Relaxed structures: Fm-3m Cu(100) on P-43m Cu3NbSe4(100)

10 cells of Cu(100) on 2 of Cu3NbSe4(100), with [021] along [011]; the film is strained by −0.4% and −0.4% in the plane and +0.6% along its normal. The learned potential PET-MAD placed the film on the substrate, for up to three pairs of terminations. DFT then relaxed up to 6 Å on each side of the interface, with the rest of the substrate held and the rest of the film rigid, and the same atoms of each slab alone.

The interface (Cu94Nb8Se32), relaxed in r2SCAN+rVV10:
134
Lattice="5.6223 5.6223 0 -5.6223 5.6223 0 0 0 48" pbc="T T F"
Cu 2.804 2.813 7.335
Se -1.383 4.239 8.449
Se 1.382 7.003 8.446
Se 1.373 1.376 8.47
Se -1.377 9.865 8.469
Nb 2.81 8.432 9.78
Nb 2.809 2.81 9.919
Cu -0.012 2.856 9.871
Cu -2.77 5.608 9.869
Cu 2.76 5.633 9.871
Cu 0.01 8.381 9.871
Se 4.21 7.029 11.241
Se 1.406 9.831 11.241
Se 1.393 4.223 11.306
Se -1.401 7.014 11.305
Cu -2.811 2.811 12.663
Cu 2.811 2.811 12.663
Se 1.397 1.397 14.06
Se -1.397 4.226 14.06
Se 4.226 4.226 14.06
Se 1.397 7.019 14.06
Nb -2.811 2.811 15.474
Cu 0 2.811 15.474
Nb 2.811 2.811 15.474
Cu -2.811 5.622 15.474
Cu 2.811 5.622 15.474
Cu 0 8.433 15.474
Se -1.397 1.397 16.889
Se -4.226 4.226 16.889
Se 1.397 4.226 16.889
Se -1.397 7.019 16.889
Cu -2.811 2.811 18.286
Cu 2.811 2.811 18.286
Se 1.397 1.397 19.682
Se -1.397 4.226 19.682
Se 4.226 4.226 19.682
Se 1.397 7.019 19.682
Nb -2.811 2.811 21.097
Cu 0 2.811 21.097
Nb 2.811 2.811 21.097
Cu -2.811 5.622 21.097
Cu 2.811 5.622 21.097
Cu 0 8.433 21.097
Se -1.397 1.397 22.511
Se -4.226 4.226 22.511
Se 1.397 4.226 22.511
Se -1.397 7.019 22.511
Cu 2.804 8.427 23.898
Cu -2.774 8.468 23.867
Se -4.202 7.03 25.131
Se -1.397 4.204 25.179
Se 1.411 7.046 25.263
Se -1.381 9.841 25.252
Cu -2.789 5.626 26.442
Cu 0.001 2.791 26.455
Cu 2.834 5.638 26.599
Nb -2.821 8.412 26.648
Cu 0.016 8.439 26.658
Nb -2.795 2.821 26.764
Se -1.201 1.293 27.907
Se 1.291 4.23 27.95
Se -4.292 4.442 27.91
Se -1.391 6.903 27.968
Cu 1.222 6.796 28.427
Cu 3.063 7.505 30.024
Cu -2.566 7.521 30.121
Cu 0.827 8.622 30.103
Cu -0.297 0.763 30.159
Cu 0.809 3.019 30.166
Cu 1.957 5.24 30.213
Cu -3.672 5.255 30.171
Cu -1.412 9.76 30.247
Cu -1.434 4.13 30.251
Cu -0.336 6.364 30.253
Cu -0.874 2.433 31.94
Cu -3.112 3.549 31.95
Cu -4.243 6.955 31.905
Cu 1.407 6.961 31.907
Cu 2.512 3.556 31.959
Cu 0.254 4.689 31.989
Cu -2.023 5.829 31.97
Cu 3.636 5.833 31.953
Cu -0.859 8.078 31.965
Cu 0.277 10.316 31.951
Cu -0.297 0.759 33.773
Cu 0.818 3.002 33.781
Cu -1.433 4.13 33.799
Cu -3.678 5.26 33.779
Cu 1.951 5.257 33.772
Cu -0.303 6.385 33.769
Cu -2.556 7.512 33.784
Cu 3.075 7.508 33.778
Cu 0.826 8.63 33.778
Cu -1.424 9.758 33.795
Cu -0.864 2.447 35.605
Cu -3.113 3.571 35.605
Cu 2.509 3.572 35.605
Cu 0.26 4.696 35.605
Cu -1.989 5.82 35.605
Cu 3.634 5.82 35.605
Cu -4.238 6.945 35.605
Cu 1.385 6.945 35.605
Cu -0.864 8.069 35.605
Cu 0.26 10.318 35.605
Cu -0.302 0.761 37.368
Cu 0.822 3.01 37.368
Cu -1.427 4.134 37.368
Cu -3.675 5.259 37.368
Cu 1.947 5.259 37.368
Cu -0.302 6.383 37.368
Cu -2.551 7.508 37.368
Cu 3.071 7.507 37.368
Cu 0.822 8.632 37.368
Cu -1.427 9.756 37.368
Cu -0.866 2.445 39.154
Cu -3.115 3.57 39.154
Cu 2.507 3.57 39.154
Cu 0.258 4.694 39.154
Cu -1.991 5.819 39.154
Cu 3.631 5.819 39.154
Cu -4.24 6.943 39.154
Cu 1.382 6.943 39.154
Cu -0.867 8.067 39.154
Cu 0.258 10.316 39.154
Cu -0.304 0.757 40.881
Cu 0.821 3.006 40.881
Cu -1.428 4.131 40.881
Cu -3.677 5.255 40.881
Cu 1.945 5.255 40.881
Cu -0.304 6.38 40.881
Cu -2.553 7.504 40.881
Cu 3.07 7.504 40.881
Cu 0.821 8.629 40.881
Cu -1.428 9.753 40.881

The strained slab of Fm-3m Cu(100) alone (Cu70), relaxed in r2SCAN+rVV10:
70
Lattice="5.6223 5.6223 0 -5.6223 5.6223 0 0 0 24" pbc="T T F"
Cu -0.293 0.769 6.623
Cu 0.831 3.019 6.623
Cu -1.418 4.144 6.624
Cu -3.666 5.268 6.623
Cu 1.954 5.268 6.623
Cu -0.295 6.393 6.624
Cu -2.543 7.517 6.624
Cu 3.08 7.516 6.623
Cu 0.831 8.642 6.623
Cu -1.418 9.766 6.623
Cu -0.856 2.457 8.362
Cu -3.104 3.581 8.362
Cu 2.517 3.582 8.363
Cu 0.269 4.706 8.363
Cu -1.981 5.831 8.363
Cu 3.642 5.83 8.362
Cu -4.229 6.955 8.362
Cu 1.393 6.955 8.362
Cu -0.856 8.08 8.362
Cu 0.269 10.328 8.362
Cu -0.293 0.771 10.186
Cu 0.831 3.019 10.186
Cu -1.418 4.144 10.186
Cu -3.667 5.269 10.186
Cu 1.955 5.268 10.186
Cu -0.293 6.393 10.186
Cu -2.542 7.518 10.186
Cu 3.08 7.517 10.186
Cu 0.831 8.642 10.186
Cu -1.417 9.767 10.186
Cu -0.855 2.457 12.002
Cu -3.104 3.582 12.002
Cu 2.518 3.582 12.002
Cu 0.269 4.706 12.002
Cu -1.98 5.831 12.002
Cu 3.643 5.831 12.002
Cu -4.228 6.955 12.002
Cu 1.394 6.955 12.002
Cu -0.855 8.08 12.002
Cu 0.269 10.329 12.002
Cu -0.293 0.771 13.766
Cu 0.831 3.02 13.766
Cu -1.417 4.145 13.766
Cu -3.666 5.269 13.766
Cu 1.956 5.269 13.766
Cu -0.293 6.393 13.766
Cu -2.542 7.518 13.766
Cu 3.08 7.518 13.766
Cu 0.831 8.642 13.766
Cu -1.418 9.767 13.766
Cu -0.857 2.455 15.551
Cu -3.106 3.58 15.551
Cu 2.516 3.58 15.551
Cu 0.267 4.704 15.551
Cu -1.982 5.829 15.551
Cu 3.64 5.829 15.551
Cu -4.231 6.953 15.551
Cu 1.391 6.953 15.551
Cu -0.857 8.078 15.551
Cu 0.267 10.327 15.551
Cu -0.295 0.768 17.279
Cu 0.83 3.017 17.279
Cu -1.419 4.141 17.279
Cu -3.668 5.266 17.279
Cu 1.954 5.266 17.279
Cu -0.295 6.39 17.279
Cu -2.544 7.515 17.279
Cu 3.079 7.515 17.279
Cu 0.83 8.639 17.279
Cu -1.419 9.764 17.279
